Relaxed structures from a DFT study of N2 adsorbed on a free monolayer of MoS2

They can include metastable forms and reference structures, such as a clean host or a free molecule. Learned potentials proposed many of the starting structures, and made any amorphous part.

A slab (Mo16N2S32), relaxed in r2SCAN+rVV10 with the first atom held:
50
Lattice="12.6927 0 0 -6.3464 10.9922 0 0 0 20" pbc="T T F"
S 1.587 0.916 5
S 4.761 0.916 5
S 7.934 0.916 5
S 11.107 0.916 5
S 0 3.664 5
S 3.174 3.665 5
S 6.347 3.664 5
S 9.52 3.664 5
S -1.586 6.412 5
S 1.587 6.413 5
S 4.76 6.412 5
S 7.934 6.412 5
S -3.173 9.161 5
S 0.001 9.161 5
S 3.174 9.161 5
S 6.347 9.161 5
Mo 0 1.833 6.555
Mo 3.174 1.833 6.554
Mo 6.347 1.832 6.556
Mo 9.52 1.832 6.556
Mo -1.586 4.58 6.556
Mo 1.587 4.58 6.555
Mo 4.76 4.58 6.555
Mo 7.934 4.58 6.556
Mo -3.173 7.328 6.555
Mo 0 7.329 6.556
Mo 3.174 7.329 6.555
Mo 6.347 7.328 6.554
Mo -4.759 10.076 6.556
Mo -1.586 10.077 6.555
Mo 1.587 10.076 6.556
Mo 4.76 10.077 6.555
S 1.588 0.918 8.109
S 4.76 0.916 8.111
S 7.934 0.916 8.111
S 11.107 0.916 8.111
S 0.001 3.664 8.111
S 3.174 3.664 8.11
S 6.347 3.664 8.111
S 9.52 3.664 8.111
S -1.586 6.413 8.111
S 1.587 6.412 8.111
S 4.76 6.412 8.11
S 7.933 6.413 8.111
S -3.172 9.16 8.111
S 0 9.161 8.111
S 3.174 9.161 8.111
S 6.346 9.159 8.109
N -5.45 10.466 11.353
N -4.486 9.963 11.46

A slab (Mo16N2S32), relaxed in r2SCAN+rVV10 with the first atom held:
50
Lattice="12.6927 0 0 -6.3464 10.9922 0 0 0 20" pbc="T T F"
S 1.587 0.916 5
S 4.761 0.916 5
S 7.934 0.916 5.001
S 11.107 0.916 5
S 0.001 3.665 5
S 3.174 3.665 5
S 6.347 3.664 5.001
S 9.52 3.664 5.001
S -1.586 6.412 5
S 1.588 6.413 5
S 4.761 6.412 5.001
S 7.933 6.412 5
S -3.172 9.161 5
S 0.001 9.161 5
S 3.174 9.161 5.001
S 6.347 9.161 5.001
Mo 0 1.833 6.555
Mo 3.174 1.832 6.555
Mo 6.347 1.832 6.556
Mo 9.52 1.832 6.556
Mo -1.586 4.58 6.556
Mo 1.587 4.58 6.556
Mo 4.761 4.58 6.556
Mo 7.934 4.58 6.556
Mo -3.172 7.328 6.555
Mo 0.001 7.329 6.556
Mo 3.174 7.329 6.556
Mo 6.347 7.328 6.556
Mo -4.759 10.076 6.556
Mo -1.586 10.077 6.555
Mo 1.587 10.076 6.556
Mo 4.761 10.076 6.556
S 1.587 0.918 8.11
S 4.76 0.916 8.111
S 7.934 0.916 8.111
S 11.107 0.916 8.112
S 0.001 3.664 8.111
S 3.174 3.664 8.111
S 6.347 3.664 8.111
S 9.521 3.664 8.111
S -1.586 6.412 8.111
S 1.587 6.412 8.111
S 4.761 6.412 8.111
S 7.934 6.412 8.111
S -3.171 9.159 8.11
S 0.001 9.16 8.111
S 3.174 9.16 8.112
S 6.347 9.16 8.112
N -4.98 10.262 11.455
N -3.893 10.372 11.467

A slab (Mo16N2S32), relaxed in r2SCAN+rVV10 with the first atom held:
50
Lattice="12.6927 0 0 -6.3464 10.9922 0 0 0 20" pbc="T T F"
S 1.587 0.916 5
S 4.761 0.916 5
S 7.934 0.916 5
S 11.107 0.916 5
S 0.001 3.664 5
S 3.174 3.664 5
S 6.347 3.664 5
S 9.52 3.664 5
S -1.586 6.412 4.999
S 1.587 6.412 5
S 4.76 6.412 5
S 7.933 6.412 5
S -3.172 9.16 4.999
S 0.001 9.16 5
S 3.174 9.16 5
S 6.347 9.16 5
Mo 0.001 1.832 6.556
Mo 3.174 1.832 6.555
Mo 6.347 1.832 6.556
Mo 9.52 1.832 6.555
Mo -1.587 4.58 6.554
Mo 1.587 4.58 6.555
Mo 4.76 4.58 6.556
Mo 7.933 4.58 6.556
Mo -3.173 7.328 6.555
Mo 0.001 7.328 6.555
Mo 3.174 7.328 6.556
Mo 6.347 7.328 6.556
Mo -4.759 10.075 6.554
Mo -1.586 10.076 6.555
Mo 1.587 10.076 6.556
Mo 4.761 10.076 6.555
S 1.588 0.914 8.109
S 4.76 0.916 8.111
S 7.934 0.916 8.111
S 11.106 0.916 8.111
S 0 3.666 8.109
S 3.173 3.664 8.111
S 6.347 3.664 8.111
S 9.52 3.664 8.111
S -1.586 6.412 8.11
S 1.587 6.412 8.111
S 4.76 6.412 8.111
S 7.934 6.412 8.111
S -3.173 9.16 8.11
S 0 9.16 8.111
S 3.174 9.16 8.111
S 6.347 9.16 8.111
N 0.659 2.232 11.344
N -0.252 1.641 11.47
